Relaxed structures from a DFT study of interstitial H near the interface of amorphous HfO2 on amorphous InGa3Zn2O8

They can include metastable forms and reference structures, such as a clean host or a free molecule. Learned potentials proposed many of the starting structures, and made any amorphous part.

A periodic cell (Ga30HHf40In10O160Zn20, charge -1), relaxed in r2SCAN:
261
Lattice="11 0 0 0 11 0 0 0 25.96" pbc="T T T"
Ga 0.849 4.837 0.211
O 0.665 1.362 0.397
Ga 1.79 9.378 0.569
O 4.509 5.736 0.707
O 4.256 10.975 0.668
O 0.426 8.143 0.888
O 3.424 8.452 0.889
Zn 4.785 1.862 1.026
O 10.274 5.855 0.956
In 9.743 2.458 1.127
O 7.718 9.96 1.239
Zn 7.3 0.816 1.74
O 1.825 5.52 1.671
O 7.167 5.84 1.736
Zn 7.046 7.962 1.777
In 9.784 9.785 1.86
O 1.082 10.401 1.953
Ga 4.482 9.765 2.122
Ga 1.427 1.305 2.164
O 3.187 2.025 2.223
O 6.241 2.57 2.179
Zn 5.769 4.517 2.177
Ga 0.498 6.78 2.29
O 0.615 3.064 2.383
In 3.468 6.755 2.416
O 8.956 7.779 2.389
O 9.389 0.857 2.451
O 8.869 3.726 2.588
Ga 8.873 5.619 2.607
Zn 2.664 3.838 2.73
O 5.218 8.054 2.866
O 5.769 10.989 2.991
O 1.737 7.846 3.134
O 4.258 4.936 3.379
O 3.332 10.143 3.519
O 10.588 5.787 3.565
Zn 4.135 0.965 3.749
Zn 7.595 2.782 3.712
H 8.247 10.089 3.675
Ga 1.487 9.639 3.754
Ga 0.207 4.083 3.905
O 10.453 9.588 3.984
O 1.159 0.793 4.085
O 8.166 6.081 4.353
Ga 6.897 10.495 4.404
In 10.068 0.777 4.506
In 8.899 8.074 4.527
O 1.943 4.303 4.573
Ga 5.305 7.788 4.756
O 3.42 6.933 4.893
O 8.042 1.163 4.97
O 10.29 2.978 5.042
O 6.891 8.71 5.037
O 6.521 3.602 5.055
Ga 3.518 5.084 5.193
O 3.696 1.941 5.281
Ga 7.169 5.198 5.562
O 1.628 9.349 5.641
O 5.712 6.281 5.755
O 5.917 0.188 5.882
In 1.904 1.243 6.02
Zn 5.044 2.914 6.17
Ga 2.715 8.028 6.188
O 4.499 8.656 6.441
O 9.7 7.941 6.459
O 10.799 0.338 6.569
Ga 7.403 1.097 6.722
Zn 10.996 9.336 6.686
Ga 10.467 3.416 6.805
O 3.985 4.473 6.89
Ga 4.765 10.385 7.047
O 1.072 2.657 7.329
O 7.926 5.203 7.277
O 10.544 5.171 7.284
O 3.069 0.052 7.411
Zn 5.668 7.251 7.402
O 6.301 2.321 7.561
O 9.125 2.373 7.615
Ga 9.133 6.615 7.597
O 2.007 7.407 7.757
O 8.303 10.788 7.772
Ga 9.902 0.686 8.199
O 7.39 7.647 8.244
Zn 0.928 5.854 8.314
O 5.777 10.421 8.579
In 7.689 3.604 8.664
O 0.424 9.814 8.665
Ga 4.206 4.657 8.794
Ga 7.438 9.436 8.832
O 4.545 6.639 8.893
Ga 2.223 10.342 8.892
Zn 1.785 2.647 9.033
Zn 5.466 1.5 9.164
O 3.784 2.856 9.19
O 10.196 6.903 9.21
Ga 2.854 7.381 9.47
O 6.019 4.612 9.614
O 2.37 5.453 9.632
O 3.461 9.169 9.604
O 1.968 0.769 9.988
O 9.91 1.007 10.047
Ga 10.725 8.694 10
O 7.176 2.038 10.071
O 8.945 9.335 10.114
In 6.331 6.652 10.17
O 8.863 4.164 10.449
O 6.425 8.849 10.478
O 1.331 7.83 10.616
Ga 9.554 5.876 10.676
Ga 4.86 9.881 10.692
O 4.867 0.7 10.803
O 1.121 3.141 10.767
Ga 8.302 0.928 11.009
Zn 0.492 0.449 11.138
In 3.336 1.99 11.218
O 8.147 6.864 11.188
Ga 1.841 4.795 11.431
Zn 7.193 3.473 11.518
O 3.539 4.019 11.722
O 10.972 5.332 11.697
Ga 7.957 8.806 11.675
O 5.087 6.696 11.861
O 0.082 9.613 11.862
In 10.25 3.148 12.005
O 7.703 10.678 12.214
O 4.518 9.371 12.409
O 8.326 2.107 12.497
Ga 4.739 5.076 12.522
Ga 1.132 8.052 12.498
O 10.968 1.3 12.819
O 2.108 6.333 12.834
O 2.808 0.944 12.94
O 6.242 4.133 12.97
Zn 5.698 8.058 13.197
O 1.284 3.735 13.336
O 10.588 7.419 13.417
O 7.599 8.252 13.376
Zn 10.362 10.418 13.464
Zn 3.456 10.226 13.647
O 9.706 4.196 13.813
Hf 0.242 5.528 13.875
Hf 7.406 0.81 14.078
Hf 1.545 1.95 14.096
O 2.103 8.63 14.067
O 4.303 5.254 14.374
Zn 8.921 7.469 14.537
O 5.715 2.027 14.693
Hf 3.173 6.929 14.71
O 8.915 10.681 14.733
Hf 5.743 4.021 15.034
O 4.914 7.95 14.973
O 0.526 10.803 15.055
O 8.452 2.138 15.335
O 6.118 10.62 15.27
O 1.655 5.675 15.371
O 3.012 2.441 15.501
O 3.302 10.579 15.543
O 7.329 5.067 15.588
O 10.066 5.957 15.619
O 0.376 2.209 15.751
Hf 9.134 4.087 15.81
Hf 9.93 0.853 16.105
Hf 4.595 1 16.111
O 7.944 7.894 16.155
Hf 1.56 9.467 16.157
Hf 6.156 8.868 16.428
O 2.695 7.678 16.605
O 10.987 8.116 16.705
O 5.402 3.93 17.017
O 10.951 4.125 17.062
Hf 0.68 6.214 17.086
Hf 1.816 2.993 17.152
O 5.468 7.181 17.548
O 10.111 10.387 17.498
O 5.938 1.204 17.61
O 8.43 4.271 17.718
Hf 9.127 8.496 17.744
Hf 6.841 5.627 17.799
O 9.505 1.837 17.882
O 3.485 1.881 17.895
O 4.936 9.705 17.933
O 7.485 9.701 17.903
O 2.138 10.104 17.897
O 2.179 4.827 18.014
Hf 3.677 8.078 18.44
O 1.029 1.775 18.553
O 8.229 6.846 18.676
Hf 5.269 2.841 18.803
Hf 10.043 3.649 18.905
O 10.74 5.767 18.906
O 1.645 7.513 18.984
Hf 6.4 10.939 19.222
Hf 10.068 0.423 19.252
Hf 2.666 0.502 19.326
O 6.057 4.772 19.408
O 10.126 8.438 19.544
O 3.826 6.456 19.678
O 6.911 2.094 19.793
Hf 1.772 5.62 19.924
O 4.62 0.929 19.988
O 3.244 9.422 20.093
O 8.359 10.806 20.117
O 0.766 10.787 20.185
O 0.718 3.898 20.317
O 8.842 4.526 20.269
O 4.183 3.438 20.438
Hf 9.452 6.5 20.45
O 9.847 2.084 20.463
Hf 0.959 8.769 20.52
O 6.131 9.747 20.929
O 2.351 1.614 21.133
Hf 4.733 5.319 21.187
Hf 7.607 3.243 21.295
O 0.401 6.783 21.267
O 8.039 7.679 21.307
Hf 0.543 2.293 21.543
O 2.649 5.573 21.744
Hf 8.098 9.623 21.802
Hf 4.36 9.047 21.871
O 10.27 9.446 21.936
Hf 4.201 2.013 22.014
O 6.636 4.897 21.971
O 5.281 7.177 22.014
O 2.279 8.422 22.143
O 6.22 2.136 22.502
O 9.133 5.726 22.48
O 4.214 10.965 22.522
O 8.702 2.808 22.94
O 4.244 3.972 22.913
Hf 7.228 6.671 22.953
O 0.467 3.485 23.127
Hf 1.623 6.746 23.083
O 0.414 0.937 23.235
O 7.172 8.704 23.467
O 8.661 10.761 23.464
Hf 10.665 10.139 23.744
Hf 9.646 4.38 23.875
O 3.161 1.714 24.019
O 0.352 8.196 23.981
O 4.263 8.926 24.01
Hf 7.094 2.207 24.424
O 3.099 6.353 24.392
O 0.301 5.784 24.517
O 5.792 5.961 24.456
Hf 3.911 10.86 24.57
O 6.059 0.312 24.69
Hf 1.264 2.179 24.675
O 8.459 6.611 24.745
Hf 4.14 4.474 24.812
O 1.899 10.293 24.947
O 7.994 3.967 25.026
Hf 7.492 9.95 25.124
O 5.412 2.99 25.425
Hf 10.187 7.356 25.399
Hf 4.62 7.453 25.351
O 10.649 3.498 25.532
O 2.316 3.828 25.471
O 9.59 9.408 25.455
Zn 7.189 5.507 25.832
O 8.21 1.323 25.888
O 6.275 8.375 25.955

A periodic cell (Ga30HHf40In10O160Zn20, net moment 1 μB), relaxed in r2SCAN:
261
Lattice="11 0 0 0 11 0 0 0 25.96" pbc="T T T"
Ga 0.86 4.87 0.227
O 0.58 1.285 0.393
Ga 1.838 9.321 0.492
O 4.272 0.002 0.63
O 4.511 5.728 0.702
O 0.642 7.956 0.668
O 3.478 8.461 0.845
Zn 4.752 1.894 0.948
O 10.146 5.905 0.991
In 9.717 2.394 1.106
O 7.777 9.723 1.332
Zn 7.334 0.695 1.719
O 1.737 5.492 1.736
O 7.264 5.989 1.686
Zn 6.937 7.948 1.746
In 9.888 9.879 1.652
O 1.083 10.303 1.94
Ga 4.545 9.766 2.023
Ga 1.383 1.275 2.15
Zn 5.701 4.646 2.063
O 3.119 2.027 2.161
O 6.034 2.705 2.162
Ga 0.351 6.924 2.338
In 3.404 6.754 2.378
O 9.376 0.748 2.49
O 0.507 2.953 2.451
O 8.723 3.588 2.505
Ga 8.912 5.417 2.539
Zn 2.682 3.852 2.689
O 9.828 8.112 2.731
O 5.17 8.057 2.811
O 5.879 0.051 2.904
O 1.755 7.892 3.094
O 4.241 4.981 3.359
O 3.499 10.223 3.477
Zn 4.185 1.109 3.643
Zn 7.354 2.777 3.627
O 10.563 5.698 3.56
Ga 1.756 9.678 3.704
Ga 0.272 4.07 3.938
O 1.131 0.643 4.062
O 8.107 6.014 4.2
Ga 6.806 10.627 4.448
In 10.062 0.986 4.546
O 1.989 4.237 4.566
In 8.963 7.863 4.611
O 6.999 8.825 4.628
Ga 5.33 7.874 4.695
O 7.93 1.143 4.869
O 3.434 6.942 4.888
O 9.495 9.937 4.963
O 10.254 3.048 5.08
O 6.477 3.607 5.08
Ga 3.526 5.098 5.17
O 3.711 1.936 5.251
Ga 7.171 5.19 5.535
O 1.554 9.263 5.521
O 5.857 6.443 5.701
H 9.01 10.078 5.799
O 5.896 0.202 5.945
In 1.921 1.283 6.031
Zn 5.009 2.924 6.215
Ga 2.72 8.03 6.177
O 4.533 8.694 6.364
O 9.798 7.802 6.508
O 10.927 0.46 6.637
Ga 7.426 1.147 6.738
Zn 10.989 9.365 6.669
Ga 10.465 3.414 6.872
O 4.059 4.558 6.866
Ga 4.749 10.387 7.104
O 1.157 2.806 7.277
O 7.902 5.195 7.252
O 10.492 5.135 7.432
Zn 5.652 7.239 7.406
O 3.026 10.995 7.373
O 6.294 2.336 7.571
O 9.084 2.33 7.585
Ga 9.108 6.587 7.682
O 8.36 10.734 7.656
O 2.011 7.455 7.757
Ga 9.933 0.653 8.229
O 7.4 7.658 8.226
Zn 0.921 5.903 8.334
O 5.815 10.446 8.591
In 7.68 3.623 8.675
O 0.374 9.821 8.656
Ga 4.195 4.676 8.802
Ga 7.449 9.44 8.833
O 4.547 6.667 8.888
Ga 2.184 10.337 8.886
Zn 1.762 2.668 9.019
Zn 5.459 1.533 9.181
O 3.773 2.867 9.155
O 10.192 6.931 9.27
Ga 2.864 7.409 9.48
O 6.004 4.625 9.62
O 2.383 5.479 9.631
O 3.474 9.2 9.569
O 1.934 0.781 9.958
Ga 10.704 8.707 10.02
O 9.898 1.027 10.06
O 7.175 2.047 10.073
O 8.919 9.38 10.117
In 6.319 6.658 10.187
O 8.853 4.174 10.462
O 6.409 8.845 10.476
O 1.352 7.873 10.614
Ga 9.545 5.885 10.713
Ga 4.857 9.895 10.694
O 4.846 0.714 10.799
O 1.133 3.144 10.768
Ga 8.286 0.927 11.018
Zn 0.488 0.455 11.152
In 3.307 1.999 11.199
O 8.136 6.883 11.2
Ga 1.847 4.809 11.423
Zn 7.195 3.476 11.531
O 3.54 4.022 11.705
O 10.978 5.327 11.697
Ga 7.933 8.821 11.681
O 5.065 6.701 11.867
O 0.056 9.617 11.855
In 10.25 3.143 11.999
O 7.669 10.686 12.223
O 4.504 9.373 12.403
O 8.32 2.106 12.506
Ga 4.735 5.074 12.516
Ga 1.13 8.059 12.495
O 10.964 1.302 12.832
O 2.104 6.337 12.826
O 2.789 0.94 12.918
O 6.239 4.14 12.977
Zn 5.686 8.063 13.194
O 1.287 3.737 13.341
O 10.582 7.419 13.404
O 7.585 8.266 13.386
Zn 10.338 10.415 13.463
Zn 3.443 10.234 13.635
O 9.703 4.197 13.802
Hf 0.241 5.528 13.865
Hf 7.401 0.817 14.079
Hf 1.556 1.957 14.091
O 2.097 8.633 14.062
O 4.287 5.25 14.367
Zn 8.918 7.476 14.523
O 5.717 2.027 14.693
Hf 3.169 6.929 14.695
O 8.896 10.678 14.742
Hf 5.721 4.02 15.029
O 4.907 7.95 14.97
O 0.492 10.767 15.052
O 8.464 2.143 15.337
O 6.104 10.621 15.27
O 1.653 5.676 15.36
O 3.036 2.458 15.488
O 3.281 10.595 15.529
O 7.308 5.075 15.584
O 10.06 5.963 15.608
O 0.415 2.16 15.769
Hf 9.112 4.101 15.787
Hf 9.927 0.844 16.106
Hf 4.593 0.994 16.103
Hf 1.556 9.463 16.139
O 7.941 7.885 16.15
Hf 6.159 8.867 16.409
O 2.69 7.674 16.593
O 10.981 8.116 16.698
O 5.398 3.935 17.017
O 10.946 4.113 17.031
Hf 1.824 2.988 17.14
Hf 0.672 6.213 17.061
O 5.465 7.187 17.541
O 10.099 10.385 17.51
O 5.944 1.206 17.609
O 8.426 4.267 17.705
Hf 9.125 8.494 17.731
Hf 6.838 5.63 17.78
O 9.504 1.827 17.892
O 3.486 1.871 17.884
O 4.933 9.713 17.92
O 7.479 9.696 17.896
O 2.136 10.101 17.887
O 2.175 4.822 18.003
Hf 3.678 8.081 18.412
O 1.029 1.799 18.572
O 8.228 6.841 18.669
Hf 5.274 2.844 18.786
Hf 10.045 3.638 18.876
O 10.742 5.755 18.885
O 1.644 7.507 18.964
Hf 6.391 10.93 19.202
Hf 10.059 0.418 19.26
Hf 2.654 0.503 19.307
O 6.044 4.784 19.395
O 10.127 8.422 19.532
O 3.829 6.47 19.671
O 6.905 2.096 19.799
Hf 1.774 5.616 19.896
O 4.614 0.927 19.988
O 3.242 9.416 20.077
O 8.342 10.803 20.112
O 8.832 4.511 20.235
O 0.771 10.779 20.165
O 0.703 3.912 20.329
O 4.168 3.435 20.407
Hf 9.458 6.478 20.417
O 9.834 2.083 20.483
Hf 0.963 8.761 20.483
O 6.132 9.726 20.924
O 2.341 1.61 21.135
Hf 4.741 5.311 21.145
O 0.399 6.777 21.245
Hf 7.642 3.221 21.287
O 8.059 7.662 21.307
Hf 0.543 2.314 21.539
O 2.65 5.562 21.72
Hf 4.355 9.027 21.835
Hf 8.094 9.61 21.784
O 10.251 9.491 21.886
Hf 4.203 1.999 21.965
O 6.64 4.87 21.955
O 5.294 7.159 22.014
O 2.277 8.405 22.121
O 9.145 5.66 22.449
O 6.226 2.117 22.506
O 4.207 10.954 22.495
O 4.235 3.954 22.872
Hf 7.243 6.631 22.916
O 8.696 2.787 22.974
Hf 1.615 6.731 23.036
O 0.415 0.942 23.233
O 0.457 3.473 23.16
O 7.221 8.666 23.482
O 8.656 10.748 23.475
Hf 10.664 10.145 23.691
Hf 9.634 4.369 23.906
O 0.29 8.175 23.873
O 3.147 1.711 24.017
O 4.241 8.91 23.97
Hf 7.099 2.143 24.394
O 3.094 6.317 24.364
O 0.316 5.767 24.53
O 5.806 5.923 24.455
Hf 3.909 10.852 24.522
O 6.07 0.255 24.657
Hf 1.254 2.172 24.686
O 8.488 6.499 24.693
Hf 4.132 4.437 24.757
O 1.902 10.294 24.911
O 8.03 3.856 25.119
Hf 7.487 9.9 25.116
O 5.422 2.959 25.34
Hf 10.204 7.335 25.339
Hf 4.608 7.424 25.282
O 2.322 3.812 25.492
O 9.628 9.399 25.462
O 10.674 3.509 25.582
Zn 7.213 5.449 25.805
O 8.164 1.17 25.944
O 6.218 8.412 25.906

A periodic cell (Ga30HHf40In10O160Zn20, charge -1), relaxed in r2SCAN:
261
Lattice="11 0 0 0 11 0 0 0 25.96" pbc="T T T"
Ga 0.854 4.856 0.193
O 0.625 1.346 0.369
Ga 1.822 9.36 0.54
O 4.283 0.001 0.65
O 4.517 5.752 0.702
O 0.585 8.018 0.773
O 10.264 5.833 0.95
O 3.468 8.473 0.904
Zn 4.766 1.901 0.986
In 9.713 2.47 1.094
O 7.673 9.991 1.304
Zn 7.283 0.881 1.732
O 1.834 5.529 1.666
O 7.181 5.889 1.684
Zn 7.077 7.996 1.775
In 9.772 9.854 1.811
O 1.024 10.365 1.91
Ga 1.394 1.309 2.118
O 6.213 2.632 2.146
Zn 5.737 4.583 2.053
Ga 4.511 9.796 2.102
O 3.148 2.045 2.162
Ga 0.507 6.792 2.262
O 9.049 7.817 2.279
O 0.579 3.067 2.357
In 3.479 6.798 2.44
O 9.332 0.881 2.456
Ga 8.881 5.617 2.517
O 8.863 3.737 2.568
Zn 2.627 3.863 2.658
O 5.267 8.099 2.85
O 5.766 0.071 2.993
O 1.7 7.873 3.16
O 4.263 4.905 3.321
O 3.33 10.2 3.466
O 10.567 5.831 3.559
Zn 4.069 1.05 3.701
Zn 7.509 2.892 3.674
Ga 1.491 9.69 3.713
Ga 0.169 4.101 3.871
O 1.164 0.774 4.035
O 10.304 9.668 3.979
O 8.127 6.108 4.259
In 9.08 7.972 4.447
In 10.068 0.821 4.5
O 1.905 4.353 4.521
Ga 6.738 10.661 4.485
Ga 5.487 7.849 4.72
O 7.119 8.896 4.726
O 3.549 6.94 4.798
O 7.985 1.044 4.914
O 10.256 2.976 5.007
Ga 3.525 5.073 5.079
O 3.697 2.058 5.245
O 6.607 3.644 5.171
Ga 7.309 5.253 5.631
O 1.6 9.343 5.582
O 5.895 6.411 5.809
O 5.852 0.272 5.989
In 1.937 1.232 5.99
Ga 2.763 8.048 6.052
Zn 5.022 2.995 6.212
O 4.558 8.725 6.32
O 9.684 7.925 6.471
O 10.807 0.39 6.574
Ga 7.4 1.2 6.739
Zn 10.982 9.377 6.66
Ga 10.528 3.352 6.773
O 3.756 4.628 6.926
O 10.987 5.107 7.076
Ga 4.725 10.399 7.121
H 7.835 8.08 7.169
O 1.203 2.731 7.285
O 8.222 5.267 7.29
O 3.015 0.027 7.397
Zn 1.851 5.22 7.525
Ga 9.737 6.388 7.485
Zn 5.442 7.248 7.454
O 6.3 2.429 7.587
O 9.152 2.408 7.605
O 2.137 7.243 7.579
O 8.264 10.88 7.792
O 7.201 8.059 7.91
Ga 9.896 0.698 8.227
O 0.395 9.755 8.633
In 7.73 3.657 8.684
O 5.695 10.526 8.672
Ga 7.379 9.616 8.916
Ga 2.18 10.294 8.882
Zn 1.769 2.521 9.049
Ga 4.225 4.614 8.995
O 4.562 6.638 9.003
Zn 5.456 1.536 9.225
O 3.797 2.792 9.184
O 10.133 6.905 9.218
Ga 2.734 7.314 9.394
O 3.435 9.112 9.537
O 2.443 5.367 9.575
O 6.044 4.603 9.692
O 1.954 0.704 10.007
Ga 10.678 8.635 9.963
O 9.903 1.02 10.077
O 7.189 2.038 10.063
O 8.909 9.364 10.111
In 6.253 6.623 10.347
O 8.865 4.145 10.485
O 6.393 8.814 10.454
O 1.304 7.797 10.593
Ga 9.559 5.861 10.655
Ga 4.803 9.87 10.676
O 1.137 3.082 10.774
O 4.871 0.692 10.897
Ga 8.281 0.918 11.032
Zn 0.465 0.392 11.157
O 8.142 6.866 11.167
In 3.305 1.95 11.26
Ga 1.822 4.771 11.361
Zn 7.16 3.456 11.531
O 3.539 4.009 11.674
O 10.981 5.298 11.681
Ga 7.949 8.797 11.678
O 0.049 9.568 11.87
In 10.237 3.117 11.997
O 5.039 6.669 12.011
O 7.671 10.655 12.225
O 4.474 9.327 12.391
O 8.277 2.09 12.524
Ga 1.116 8.017 12.484
Ga 4.675 5.027 12.603
O 10.924 1.268 12.827
O 2.106 6.306 12.832
O 2.754 0.895 12.96
O 6.213 4.111 12.997
Zn 5.694 8.096 13.247
O 1.282 3.692 13.342
O 10.576 7.374 13.406
O 7.597 8.228 13.378
Zn 10.334 10.381 13.474
Zn 3.425 10.19 13.638
O 9.703 4.17 13.812
Hf 0.25 5.491 13.86
Hf 7.378 0.801 14.084
Hf 1.494 1.908 14.109
O 2.072 8.604 14.073
O 4.272 5.197 14.448
Zn 8.916 7.428 14.538
O 5.681 2.005 14.719
Hf 3.161 6.911 14.711
O 8.89 10.674 14.741
O 4.896 7.932 15.003
Hf 5.761 3.998 15.057
O 0.51 10.81 15.067
O 8.411 2.132 15.35
O 6.094 10.596 15.273
O 1.649 5.655 15.37
O 2.966 2.381 15.517
O 3.291 10.535 15.54
O 7.34 5.062 15.596
O 10.069 5.939 15.614
O 0.314 2.226 15.753
Hf 9.145 4.069 15.81
Hf 9.897 0.847 16.111
Hf 4.567 0.965 16.122
O 7.94 7.887 16.157
Hf 1.547 9.46 16.152
Hf 6.152 8.858 16.438
O 2.672 7.659 16.608
O 10.972 8.111 16.703
O 5.41 3.942 17.04
O 10.95 4.128 17.076
Hf 0.677 6.212 17.076
Hf 1.798 2.988 17.151
O 10.1 10.385 17.505
O 5.924 1.2 17.613
O 5.467 7.181 17.566
O 8.432 4.27 17.72
Hf 9.121 8.495 17.743
Hf 6.843 5.621 17.802
O 9.488 1.835 17.891
O 3.475 1.884 17.906
O 4.922 9.711 17.93
O 7.476 9.698 17.91
O 2.131 10.1 17.895
O 2.179 4.822 18.015
Hf 3.67 8.077 18.432
O 1.013 1.772 18.552
O 8.23 6.847 18.678
Hf 5.26 2.841 18.802
Hf 10.037 3.649 18.905
O 10.743 5.773 18.907
O 1.644 7.518 18.988
Hf 6.397 10.945 19.223
Hf 10.065 0.422 19.255
Hf 2.659 0.501 19.323
O 6.068 4.769 19.424
O 10.127 8.447 19.544
O 3.824 6.457 19.675
O 6.904 2.095 19.79
Hf 1.771 5.624 19.918
O 4.613 0.934 19.995
O 3.241 9.422 20.092
O 8.351 10.815 20.119
O 0.768 10.791 20.183
O 0.715 3.905 20.317
O 8.838 4.532 20.261
O 4.171 3.449 20.431
Hf 9.456 6.508 20.44
O 9.841 2.087 20.468
Hf 0.96 8.774 20.515
O 6.129 9.758 20.939
O 2.344 1.622 21.126
Hf 4.731 5.329 21.18
Hf 7.598 3.261 21.28
O 0.401 6.797 21.267
O 8.044 7.699 21.3
Hf 0.538 2.305 21.537
O 2.644 5.59 21.745
Hf 8.101 9.638 21.808
Hf 4.357 9.054 21.863
O 10.261 9.484 21.927
Hf 4.193 2.019 21.999
O 6.631 4.909 21.977
O 5.287 7.191 22.005
O 2.271 8.443 22.154
O 9.134 5.728 22.449
O 6.211 2.145 22.491
O 4.201 10.973 22.512
O 8.682 2.835 22.938
O 4.236 3.984 22.899
Hf 7.237 6.686 22.932
O 0.455 3.496 23.123
Hf 1.618 6.763 23.078
O 0.42 0.945 23.228
O 7.211 8.711 23.486
O 8.669 10.774 23.486
Hf 10.659 10.157 23.74
Hf 9.633 4.409 23.879
O 0.298 8.202 23.949
O 3.154 1.728 24.011
O 4.276 8.937 24.006
Hf 7.093 2.21 24.398
O 5.795 5.973 24.442
O 3.103 6.375 24.39
O 0.303 5.797 24.512
Hf 3.912 10.875 24.552
O 6.058 0.318 24.66
Hf 1.254 2.197 24.661
O 8.489 6.548 24.708
Hf 4.133 4.495 24.787
O 1.913 10.291 24.933
O 8.018 3.932 25.071
Hf 7.489 9.982 25.146
Hf 4.643 7.469 25.344
O 5.414 3.011 25.391
Hf 10.182 7.369 25.403
O 10.658 3.506 25.518
O 2.319 3.837 25.466
O 9.601 9.422 25.505
Zn 7.19 5.5 25.793
O 8.195 1.283 25.865
O 6.304 8.389 25.936
